Relaxed structures from a DFT study of the etch step (*Si)(*SiH)2SiF + HF(g) → (*Si)(*SiH)SiF2 + *SiH2 (HF breaking the Si-Si chain bond) on Si(110), with one H on each top Si atom

They can include metastable forms, forms that only their symmetry keeps from distorting, and reference structures, such as a clean host or a free molecule. Many lattices were held, and may come from another functional. Learned potentials proposed many of the starting structures, and made any amorphous part.

A slab (2 F, 24 H and 60 Si atoms), relaxed in r2SCAN+rVV10 with the first 24 atoms held:
86
Lattice="11.531 0 0 0 10.8715 0 0 0 25" pbc="T T F"
H 0 0.874 6
H 3.844 0.874 6
H 7.687 0.874 6
H 1.922 3.203 6
H 5.766 3.203 6
H 9.609 3.203 6
H 0 6.309 6
H 3.844 6.309 6
H 7.687 6.309 6
H 1.922 8.639 6
H 5.766 8.639 6
H 9.609 8.639 6
Si 0 0 7.214
Si 3.844 0 7.214
Si 7.687 0 7.214
Si 1.922 4.077 7.214
Si 5.766 4.077 7.214
Si 9.609 4.077 7.214
Si 0 5.436 7.214
Si 3.844 5.436 7.214
Si 7.687 5.436 7.214
Si 1.922 9.513 7.214
Si 5.766 9.513 7.214
Si 9.609 9.513 7.214
Si -0.001 1.359 9.127
Si 3.843 1.359 9.127
Si 7.688 1.359 9.127
Si 1.921 2.716 9.127
Si 5.765 2.716 9.124
Si 9.609 2.717 9.127
Si 0 6.796 9.127
Si 3.843 6.798 9.123
Si 7.688 6.797 9.125
Si 1.921 8.155 9.127
Si 5.766 8.154 9.127
Si 9.61 8.155 9.128
Si -0.001 -0.001 11.044
Si 3.845 0.002 11.047
Si 7.687 0.002 11.047
Si 1.92 4.076 11.045
Si 5.766 4.083 11.036
Si 9.609 4.075 11.045
Si 3.842 5.434 11.036
Si 7.689 5.436 11.04
Si 11.53 5.435 11.044
Si 1.922 9.514 11.045
Si 5.766 9.514 11.045
Si 9.608 9.512 11.046
Si 3.846 6.804 12.944
Si 3.846 1.361 12.967
Si 7.685 1.36 12.967
Si 11.529 1.355 12.964
Si 1.92 2.713 12.961
Si 5.766 2.727 12.955
Si 9.608 2.716 12.964
Si 7.686 6.79 12.959
Si 11.53 6.793 12.963
Si 1.918 8.154 12.963
Si 5.771 8.157 12.965
Si 9.608 8.152 12.964
Si 3.829 5.418 14.839
Si 1.909 4.077 14.871
Si 5.777 4.102 14.867
Si 9.61 4.08 14.874
Si 7.702 5.441 14.885
Si 11.526 5.427 14.873
Si 1.924 9.522 14.87
Si 5.765 9.523 14.876
Si 9.606 9.519 14.873
Si 3.845 10.865 14.877
Si 7.687 10.865 14.879
Si 11.529 10.857 14.873
H 3.778 6.333 16.036
H 0 0.86 16.085
H 3.839 0.865 16.089
H 7.691 0.866 16.089
F 5.757 3.11 16.143
H 1.928 3.213 16.089
H 9.614 3.209 16.087
H 0.001 6.298 16.087
H 7.723 6.334 16.078
H 1.925 8.645 16.082
H 5.763 8.642 16.085
H 9.608 8.645 16.085
H 4.921 6.088 17.251
F 5.627 5.826 17.797

A slab (2 F, 24 H and 60 Si atoms), relaxed in r2SCAN+rVV10 with the first 24 atoms held:
86
Lattice="11.531 0 0 0 10.8715 0 0 0 25" pbc="T T F"
H 0 0.874 6
H 3.844 0.874 6
H 7.687 0.874 6
H 1.922 3.203 6
H 5.766 3.203 6
H 9.609 3.203 6
H 0 6.309 6
H 3.844 6.309 6
H 7.687 6.309 6
H 1.922 8.639 6
H 5.766 8.639 6
H 9.609 8.639 6
Si 0 0 7.214
Si 3.844 0 7.214
Si 7.687 0 7.214
Si 1.922 4.077 7.214
Si 5.766 4.077 7.214
Si 9.609 4.077 7.214
Si 0 5.436 7.214
Si 3.844 5.436 7.214
Si 7.687 5.436 7.214
Si 1.922 9.513 7.214
Si 5.766 9.513 7.214
Si 9.609 9.513 7.214
Si 0 1.359 9.128
Si 3.843 1.359 9.127
Si 7.688 1.359 9.126
Si 1.921 2.717 9.128
Si 5.766 2.715 9.123
Si 9.61 2.717 9.127
Si 0 6.795 9.126
Si 3.843 6.797 9.124
Si 7.688 6.797 9.125
Si 1.921 8.154 9.127
Si 5.766 8.154 9.127
Si 9.611 8.154 9.127
Si 0.001 0.001 11.047
Si 3.842 0 11.046
Si 1.92 4.076 11.047
Si 5.767 4.082 11.034
Si 9.611 4.075 11.045
Si 0 5.436 11.043
Si 3.842 5.434 11.038
Si 7.69 5.436 11.041
Si 1.921 9.512 11.045
Si 5.766 9.515 11.044
Si 9.611 9.512 11.045
Si 7.69 10.87 11.043
Si 5.768 2.71 12.942
Si 3.846 6.804 12.946
Si 0.002 1.358 12.969
Si 3.84 1.359 12.966
Si 7.693 1.356 12.962
Si 1.922 2.724 12.971
Si 9.611 2.718 12.965
Si 7.686 6.796 12.957
Si 11.529 6.789 12.962
Si 1.916 8.153 12.964
Si 5.769 8.16 12.964
Si 9.611 8.153 12.964
Si 5.778 4.087 14.841
Si 3.845 5.414 14.841
Si 1.909 4.088 14.889
Si 9.613 4.084 14.875
Si 7.696 5.432 14.872
Si 11.524 5.438 14.882
Si 1.925 9.518 14.874
Si 5.767 9.528 14.874
Si 9.608 9.519 14.873
Si 0.002 10.858 14.877
Si 3.843 10.865 14.877
Si 7.69 10.866 14.875
H 3.9 6.319 16.046
H 0.003 0.858 16.09
H 3.839 0.867 16.087
H 7.692 0.871 16.083
H 1.928 3.214 16.097
H 9.61 3.213 16.088
H 7.679 6.305 16.084
H 11.508 6.323 16.081
H 1.927 8.64 16.084
H 5.766 8.649 16.083
H 9.607 8.645 16.085
F 5.767 3.133 16.15
H 2.766 6.076 17.297
F 2.078 5.877 17.89

A slab (2 F, 24 H and 60 Si atoms), relaxed in r2SCAN+rVV10 with the first 24 atoms held:
86
Lattice="11.531 0 0 0 10.8715 0 0 0 25" pbc="T T F"
H 0 0.874 6
H 3.844 0.874 6
H 7.687 0.874 6
H 1.922 3.203 6
H 5.766 3.203 6
H 9.609 3.203 6
H 0 6.309 6
H 3.844 6.309 6
H 7.687 6.309 6
H 1.922 8.639 6
H 5.766 8.639 6
H 9.609 8.639 6
Si 0 0 7.214
Si 3.844 0 7.214
Si 7.687 0 7.214
Si 1.922 4.077 7.214
Si 5.766 4.077 7.214
Si 9.609 4.077 7.214
Si 0 5.436 7.214
Si 3.844 5.436 7.214
Si 7.687 5.436 7.214
Si 1.922 9.513 7.214
Si 5.766 9.513 7.214
Si 9.609 9.513 7.214
Si 0.001 1.359 9.127
Si 3.842 1.359 9.127
Si 7.687 1.358 9.127
Si 1.922 2.717 9.127
Si 5.765 2.715 9.122
Si 9.61 2.717 9.127
Si 0 6.795 9.126
Si 3.844 6.797 9.126
Si 7.688 6.797 9.125
Si 1.921 8.154 9.128
Si 5.765 8.154 9.128
Si 9.611 8.154 9.126
Si 0.001 0 11.046
Si 3.842 -0.001 11.045
Si 1.921 4.077 11.043
Si 5.766 4.084 11.032
Si 9.611 4.077 11.044
Si 0 5.437 11.044
Si 3.842 5.436 11.043
Si 7.69 5.437 11.04
Si 1.922 9.51 11.047
Si 5.763 9.513 11.047
Si 9.61 9.513 11.043
Si 7.687 10.869 11.044
Si 5.766 2.708 12.937
Si 0.001 1.358 12.965
Si 3.837 1.358 12.963
Si 7.693 1.356 12.962
Si 1.919 2.722 12.962
Si 9.611 2.719 12.963
Si -0.001 6.793 12.963
Si 3.844 6.79 12.966
Si 7.685 6.803 12.952
Si 1.921 8.151 12.966
Si 5.761 8.157 12.968
Si 9.611 8.155 12.962
Si 5.771 4.113 14.812
Si 1.91 4.072 14.882
Si 9.612 4.084 14.873
Si 0 5.428 14.874
Si 3.828 5.422 14.884
Si 7.7 5.439 14.865
Si 1.923 9.521 14.874
Si 5.764 9.527 14.876
Si 9.609 9.521 14.871
Si 0 10.861 14.874
Si 3.842 10.867 14.877
Si 7.689 10.864 14.874
H 3.834 0.873 16.086
H 7.694 0.869 16.082
H 11.53 0.862 16.086
F 5.802 3.133 16.139
H 1.896 3.192 16.084
H 9.603 3.215 16.087
H 3.858 6.294 16.096
H 7.673 6.305 16.082
H 11.528 6.302 16.085
H 1.924 8.647 16.086
H 9.607 8.645 16.081
H 5.765 8.653 16.087
H 4.612 3.082 17.371
F 3.871 3.169 17.931

A slab (2 F, 24 H and 60 Si atoms), relaxed in r2SCAN+rVV10 with the first 24 atoms held:
86
Lattice="11.531 0 0 0 10.8715 0 0 0 25" pbc="T T F"
H 0 0.874 6
H 3.844 0.874 6
H 7.687 0.874 6
H 1.922 3.203 6
H 5.766 3.203 6
H 9.609 3.203 6
H 0 6.309 6
H 3.844 6.309 6
H 7.687 6.309 6
H 1.922 8.639 6
H 5.766 8.639 6
H 9.609 8.639 6
Si 0 0 7.214
Si 3.844 0 7.214
Si 7.687 0 7.214
Si 1.922 4.077 7.214
Si 5.766 4.077 7.214
Si 9.609 4.077 7.214
Si 0 5.436 7.214
Si 3.844 5.436 7.214
Si 7.687 5.436 7.214
Si 1.922 9.513 7.214
Si 5.766 9.513 7.214
Si 9.609 9.513 7.214
Si 0.016 1.374 9.114
Si 3.846 1.363 9.133
Si 7.679 1.366 9.123
Si 1.932 2.725 9.125
Si 9.609 2.708 9.12
Si 3.846 6.785 9.137
Si 7.679 6.792 9.121
Si 11.528 6.791 9.121
Si 1.921 8.143 9.119
Si 5.76 8.154 9.126
Si 9.607 8.152 9.123
Si 5.766 2.731 9.155
Si 0.024 0.029 11.028
Si 7.674 0.014 11.041
Si 9.603 4.06 11.036
Si 7.692 5.429 11.035
Si 11.523 5.411 11.023
Si 1.919 9.498 11.031
Si 5.75 9.526 11.033
Si 9.629 9.579 10.99
Si 3.822 10.869 11.048
Si 1.923 4.061 11.06
Si 5.762 4.061 11.121
Si 3.846 5.416 11.058
Si 7.777 6.932 12.831
Si 11.519 6.793 12.908
Si 1.929 8.097 12.919
Si 5.78 8.155 12.932
Si 9.679 8.251 12.89
Si 3.798 1.291 13.012
Si 7.67 1.341 12.986
Si 11.521 1.36 12.971
Si 1.911 2.718 12.998
Si 5.718 2.653 13.046
Si 9.586 2.71 12.964
Si 3.877 6.763 12.976
H 6.525 4.952 14.33
Si 7.81 5.624 14.721
Si 9.575 4.113 14.845
Si 11.475 5.47 14.834
Si 1.871 9.415 14.833
Si 1.847 4.13 14.886
Si 3.785 5.455 14.937
Si 5.766 9.468 14.866
Si 9.612 9.523 14.858
Si 3.791 10.721 14.892
Si 0.011 10.842 14.866
Si 7.672 10.834 14.884
Si 5.332 3.693 15.15
F 4.38 2.641 15.929
H 7.554 6.359 15.987
H 11.462 6.352 16.04
H 1.822 8.534 16.039
H 9.623 8.586 16.023
H 0.062 0.83 16.087
H 7.665 0.839 16.094
H 1.777 3.285 16.112
H 9.511 3.309 16.099
H 3.774 6.353 16.131
H 5.798 8.565 16.055
H 3.707 0.548 16.196
F 6.511 3.691 16.257

A slab (2 F, 24 H and 60 Si atoms), relaxed in r2SCAN+rVV10 with the first 24 atoms held:
86
Lattice="11.531 0 0 0 10.8715 0 0 0 25" pbc="T T F"
H 0 0.874 6
H 3.844 0.874 6
H 7.687 0.874 6
H 1.922 3.203 6
H 5.766 3.203 6
H 9.609 3.203 6
H 0 6.309 6
H 3.844 6.309 6
H 7.687 6.309 6
H 1.922 8.639 6
H 5.766 8.639 6
H 9.609 8.639 6
Si 0 0 7.214
Si 3.844 0 7.214
Si 7.687 0 7.214
Si 1.922 4.077 7.214
Si 5.766 4.077 7.214
Si 9.609 4.077 7.214
Si 0 5.436 7.214
Si 3.844 5.436 7.214
Si 7.687 5.436 7.214
Si 1.922 9.513 7.214
Si 5.766 9.513 7.214
Si 9.609 9.513 7.214
Si 0.011 1.369 9.118
Si 3.844 1.36 9.13
Si 7.684 1.363 9.123
Si 1.929 2.723 9.124
Si 5.766 2.722 9.138
Si 9.609 2.711 9.124
Si 3.844 6.795 9.13
Si 7.682 6.79 9.133
Si 11.526 6.79 9.122
Si 1.915 8.146 9.12
Si 5.764 8.153 9.123
Si 9.608 8.153 9.126
Si 0.013 0.032 11.041
Si 7.685 0.008 11.038
Si 1.926 4.072 11.048
Si 9.602 4.063 11.044
Si 3.845 5.428 11.047
Si 11.522 5.417 11.028
Si 1.912 9.498 11.036
Si 5.761 9.521 11.031
Si 9.628 9.558 11.009
Si 3.825 10.854 11.037
Si 5.757 4.07 11.077
Si 7.691 5.425 11.054
Si 11.515 6.79 12.92
Si 7.741 6.866 12.903
Si 1.924 8.097 12.924
Si 5.789 8.156 12.933
Si 9.65 8.222 12.916
Si 3.796 1.284 12.989
Si 7.678 1.34 12.976
Si 11.52 1.402 12.962
Si 5.724 2.638 12.961
Si 1.927 2.729 12.977
Si 9.569 2.743 12.989
Si 3.884 6.776 12.968
Si 0.033 0.015 14.841
Si 11.51 5.446 14.834
Si 1.875 9.434 14.824
Si 9.642 9.57 14.85
Si 1.898 4.13 14.867
Si 9.568 4.136 14.892
Si 3.854 5.45 14.916
Si 5.782 9.471 14.863
Si 3.807 10.723 14.88
Si 7.681 10.847 14.884
Si 8.028 5.904 15.003
Si 5.324 3.614 15.059
H 6.698 5.767 15.644
H 8.717 6.925 15.833
F 4.388 2.639 15.93
F 6.647 3.499 15.961
H 11.518 6.332 16.038
H 1.817 8.57 16.042
H 0.081 0.857 16.074
H 7.666 0.851 16.093
H 1.833 3.281 16.09
H 9.571 3.298 16.125
H 3.865 6.31 16.135
H 5.809 8.568 16.053
H 9.72 8.735 16.08
H 3.72 0.551 16.183
